Relaxed point defects in Li2GeSe3 (Cmc21)

Each is one defect in a periodic cell, named by the atoms that it adds and removes. Nearby atoms may have rearranged, and its site needn't be the most stable one. Unless it was free, the lattice is the bulk crystal's, which may come from another functional.

One Se vacancy (Ge8Li16Se23, charge -1, atomic moments summing to 0.7 μB), relaxed in r2SCAN:
47
Lattice="0 7.1408 -6.5167 0 7.1408 6.5167 12.3384 0 0" pbc="T T T"
Se 0.008 5.941 -4.179
Se 6.18 9.603 -4.131
Se 4.208 5.773 -3.989
Se 8.128 5.771 -3.998
Se 1.924 9.283 -3.861
Se 10.429 9.286 -3.842
Ge 6.169 4.743 -3.35
Li 4.115 8.227 -3.261
Li 8.24 8.22 -3.253
Li 2.035 4.636 -3.159
Li 10.311 4.643 -3.17
Ge 0.011 8.145 -3.026
Se 6.167 4.676 -0.878
Se 6.17 11.803 -0.864
Se 12.337 1.108 -0.839
Se 1.95 12.049 -0.801
Se 10.387 12.057 -0.791
Se 4.194 1.357 -0.681
Se 8.161 1.374 -0.688
Se 1.901 4.986 -0.69
Se 10.441 4.998 -0.701
Se 8.114 8.444 -0.718
Se 4.221 8.453 -0.725
Ge 0.005 6.395 -0.273
Ge 6.174 2.384 -0.082
Ge 6.169 9.501 -0.075
Ge 0.003 13.083 -0.075
Li 4.079 6.002 0.005
Li 8.259 5.994 0.011
Li 4.094 13.175 0.008
Li 8.242 13.191 -0.001
Li 2.003 2.562 0.123
Li 10.345 2.577 0.142
Li 2.147 9.7 0.074
Li 10.191 9.701 0.064
Se 0.002 6.067 2.375
Se 6.17 9.579 2.393
Se 4.217 5.793 2.542
Se 8.129 5.795 2.546
Se 10.402 9.363 2.545
Se 1.944 9.358 2.552
Li 1.995 4.623 3.193
Li 10.35 4.627 3.207
Ge 6.173 4.754 3.178
Ge 0.001 8.264 3.217
Li 4.091 8.228 3.309
Li 8.255 8.233 3.301

One Ge vacancy (Ge7Li16Se24, charge -3, atomic moments summing to 0.6 μB), relaxed in r2SCAN:
47
Lattice="0 7.1408 -6.5167 0 7.1408 6.5167 12.3384 0 0" pbc="T T T"
Se 12.33 6.05 -4.17
Se 6.152 9.622 -4.099
Se 1.61 9.462 -4.017
Se 10.704 9.463 -3.953
Se 4.177 5.831 -3.946
Se 8.157 5.836 -3.938
Ge 6.166 4.82 -3.355
Li 1.86 4.671 -3.263
Li 10.473 4.656 -3.265
Li 3.71 8.387 -3.295
Li 8.559 8.397 -3.345
Se 12.327 0.998 -0.853
Se 6.169 4.688 -0.865
Se 0.029 8.194 -0.898
Se 6.163 11.833 -0.874
Se 8.142 8.489 -0.751
Se 10.354 11.978 -0.752
Se 4.203 1.348 -0.673
Se 1.931 4.896 -0.723
Se 10.44 4.893 -0.722
Se 4.194 8.496 -0.727
Se 1.961 11.962 -0.748
Se 8.155 1.364 -0.645
Ge 6.17 2.384 -0.05
Ge 6.176 9.507 -0.122
Li 4.042 6.029 0.001
Li 8.313 6.024 -0.016
Ge 0.017 6.081 -0.043
Li 10.46 9.536 0.001
Li 4.021 13.15 0.045
Li 1.923 2.516 0.122
Li 1.89 9.542 0.065
Ge 12.328 12.934 0.072
Li 8.297 13.16 0.053
Li 10.424 2.539 0.192
Se 6.178 9.64 2.374
Se 0.005 5.94 2.455
Se 8.107 5.871 2.54
Se 4.204 5.856 2.553
Se 1.949 9.331 2.59
Se 10.389 9.323 2.555
Ge 6.162 4.797 3.159
Ge 12.334 8.213 3.242
Li 2.02 4.571 3.272
Li 10.303 4.597 3.262
Li 4.106 8.285 3.322
Li 8.249 8.291 3.351

One interstitial Se atom (Ge8Li16Se25, charge -3, atomic moments summing to 0.7 μB), relaxed in r2SCAN:
49
Lattice="0 7.1408 -6.5167 0 7.1408 6.5167 12.3384 0 0" pbc="T T T"
Se 2.129 9.148 -3.89
Se 10.709 9.185 -3.859
Se 4.16 5.838 -3.848
Se 0.228 5.67 -3.744
Se 8.141 5.945 -3.705
Ge 6.144 4.759 -3.349
Ge 0.222 7.972 -3.283
Li 8.276 8.687 -3.281
Li 4.313 8.225 -3.128
Li 10.31 4.673 -3.032
Li 2.256 4.493 -2.898
Se 10.168 12.063 -1.018
Se 0.023 1.115 -0.882
Se 4.187 1.118 -0.9
Se 6.085 4.462 -0.933
Se 8.174 1.169 -0.788
Se 0.126 8.176 -0.792
Se 8.184 8.634 -0.76
Li 8.057 6.134 -0.713
Se 1.835 11.917 -0.67
Se 4.359 8.441 -0.627
Se 10.391 4.86 -0.477
Se 6.055 11.942 -0.512
Se 2.053 4.813 -0.42
Ge 6.137 2.125 -0.172
Li 10.374 9.699 -0.115
Li 2.167 9.552 0.05
Ge 6.243 9.672 -0.003
Li 2.115 2.286 0.108
Ge 0.092 5.934 0.064
Ge 12.174 12.924 0.071
Li 10.32 2.326 0.17
Li 3.915 13.063 0.15
Li 8.193 13.083 0.23
Li 4.387 6.074 0.363
Se 7.148 6.625 1.699
Li 9.559 5.728 1.845
Se 6.091 2.39 2.151
Se 12.151 6.05 2.488
Se 2.047 9.333 2.549
Se 10.468 9.457 2.484
Se 6.255 9.619 2.452
Se 3.923 5.568 2.737
Ge 6.248 4.902 3.13
Li 4.193 8.005 3.096
Li 8.315 8.287 3.226
Ge 0.061 8.372 3.246
Li 1.805 4.431 3.367
Se 8.706 4.199 3.539

One interstitial Li atom (Ge8Li17Se24, charge +1), loosely relaxed in r2SCAN:
49
Lattice="0 7.1408 -6.5167 0 7.1408 6.5167 12.3384 0 0" pbc="T T T"
Se 12.207 6.076 -4.154
Se 8.174 5.603 -4.054
Se 6.177 9.592 -4.134
Se 4.262 5.807 -3.99
Se 1.86 9.391 -4.018
Se 10.276 9.425 -3.93
Ge 6.172 4.694 -3.361
Li 2.002 4.778 -3.352
Li 8.21 7.974 -3.343
Li 4.065 8.249 -3.282
Ge 12.265 8.353 -3.32
Li 10.297 4.582 -3.114
Li 8.451 10.577 -2.287
Se 0.002 1.132 -0.874
Se 6.204 4.671 -0.896
Se 12.307 8.285 -0.874
Se 6.202 11.787 -0.917
Se 1.947 4.935 -0.827
Se 4.157 8.473 -0.756
Se 8.101 8.523 -0.77
Se 10.401 12.062 -0.823
Se 8.148 1.335 -0.703
Se 4.218 1.358 -0.699
Se 10.391 4.944 -0.629
Se 1.965 12.074 -0.645
Ge 6.189 2.383 -0.102
Ge 0.041 5.991 -0.106
Li 4.109 6.016 -0.065
Ge 6.09 9.501 -0.076
Ge 12.333 13.132 -0.098
Li 2.046 2.532 -0.017
Li 10.287 2.5 0.045
Li 2.021 9.628 0.049
Li 4.16 13.222 0.032
Li 8.245 13.194 -0.005
Li 8.241 6.076 0.054
Li 10.308 9.663 0.108
Se 0.202 6.102 2.346
Se 6.111 9.53 2.376
Se 4.133 5.791 2.483
Se 8.102 5.729 2.586
Se 10.363 9.338 2.571
Se 1.949 9.464 2.561
Ge 6.061 4.756 3.119
Li 10.565 4.787 3.105
Ge 0.024 8.368 3.177
Li 4.035 8.231 3.299
Li 8.199 8.204 3.31
Li 2.072 4.606 3.386
